Relaxed structures from a DFT study of gaseous SiH2(iBu); name: dihydrido(isobutyl)silicon

They can include metastable forms and fragments. An ion may have rearranged or come apart. Learned potentials proposed many of the starting structures.

The neutral form of SiH2(iBu) (4 C, 11 H and 1 Si atoms, doublet), relaxed in ωB97X-D3(BJ):
16
pbc="F F F"
Si 1.257 2.04 0.515
H 1.82 3.18 -0.265
H 0.326 2.564 1.559
C 0.468 -1.139 0.994
C -0.436 -0.26 0.125
C -1.241 -1.113 -0.86
C 0.37 0.822 -0.612
H -0.114 -1.909 1.526
H 1.222 -1.654 0.374
H 1.009 -0.545 1.749
H -1.153 0.251 0.794
H -1.85 -1.867 -0.334
H -1.919 -0.492 -1.467
H -0.567 -1.648 -1.551
H -0.3 1.418 -1.259
H 1.107 0.351 -1.287

The cation of SiH2(iBu) (4 C, 11 H and 1 Si atoms, charge +1, singlet), relaxed in ωB97X-D3(BJ):
16
pbc="F F F"
Si 0.934 -0.024 1.738
H 1.929 -1.103 1.813
H 0.01 0.183 2.862
C 0.374 -0.911 -1.322
C -0.133 -0.077 -0.149
C -1.579 0.4 -0.253
C 0.858 1.045 0.287
H 1.396 -1.281 -1.152
H -0.287 -1.767 -1.517
H 0.388 -0.269 -2.217
H -0.213 -0.904 0.718
H -2.262 -0.442 -0.435
H -1.903 0.932 0.654
H -1.649 1.097 -1.102
H 0.38 2.022 0.413
H 1.756 1.099 -0.338

The anion of SiH2(iBu) (4 C, 11 H and 1 Si atoms, charge -1, singlet), relaxed in ωB97X-D3(BJ):
16
pbc="F F F"
Si 2.203 0.55 1.456
H 2.862 -0.301 0.353
H 1.694 -0.661 2.27
C 0.208 -0.978 -1.051
C -0.414 -0.175 0.094
C -1.805 0.336 -0.315
C 0.506 0.963 0.567
H 1.192 -1.368 -0.752
H -0.438 -1.822 -1.355
H 0.361 -0.332 -1.935
H -0.546 -0.864 0.949
H -2.478 -0.486 -0.622
H -2.287 0.879 0.515
H -1.723 1.038 -1.166
H -0.059 1.591 1.283
H 0.726 1.631 -0.291

The neutral form of SiH(iBu) (4 C, 10 H and 1 Si atoms, singlet), relaxed in ωB97X-D3(BJ):
15
pbc="F F F"
Si -0.749 -1.32 -1.773
H -0.56 -1.01 -3.256
C -1.122 0.607 0.951
C 0.266 0.456 0.322
C 1.052 -0.677 0.986
C 0.16 0.239 -1.197
H -1.68 1.441 0.495
H -1.053 0.798 2.034
H -1.718 -0.313 0.813
H 0.818 1.397 0.499
H 1.16 -0.51 2.07
H 2.063 -0.769 0.556
H 0.537 -1.645 0.85
H -0.34 1.098 -1.687
H 1.165 0.209 -1.664

The cation of SiH(iBu) (4 C, 10 H and 1 Si atoms, charge +1, doublet), relaxed in ωB97X-D3(BJ):
15
pbc="F F F"
Si -0.523 -1.497 -1.143
H 0.393 -2.52 -1.714
C -0.925 1.034 0.964
C 0.271 0.591 0.124
C 0.879 -0.711 0.664
C -0.14 0.306 -1.344
H -1.351 1.97 0.574
H -0.634 1.201 2.011
H -1.727 0.272 0.954
H 1.05 1.37 0.143
H 1.086 -0.711 1.746
H 1.781 -1.049 0.13
H 0.1 -1.566 0.649
H -0.964 0.935 -1.707
H 0.704 0.376 -2.053

The anion of SiH(iBu) (4 C, 10 H and 1 Si atoms, charge -1, doublet), relaxed in ωB97X-D3(BJ):
15
pbc="F F F"
Si 1.417 -2.401 0.472
H 2.594 -1.405 0.666
C 0.004 0.065 -1.481
C 0.141 0.284 0.028
C -0.876 1.33 0.508
C 0.032 -1.04 0.801
H 0.747 -0.671 -1.828
H -0.997 -0.338 -1.723
H 0.139 1.005 -2.048
H 1.155 0.687 0.215
H -0.76 1.529 1.587
H -0.769 2.291 -0.03
H -1.908 0.968 0.348
H 0.043 -0.814 1.885
H -0.962 -1.491 0.599
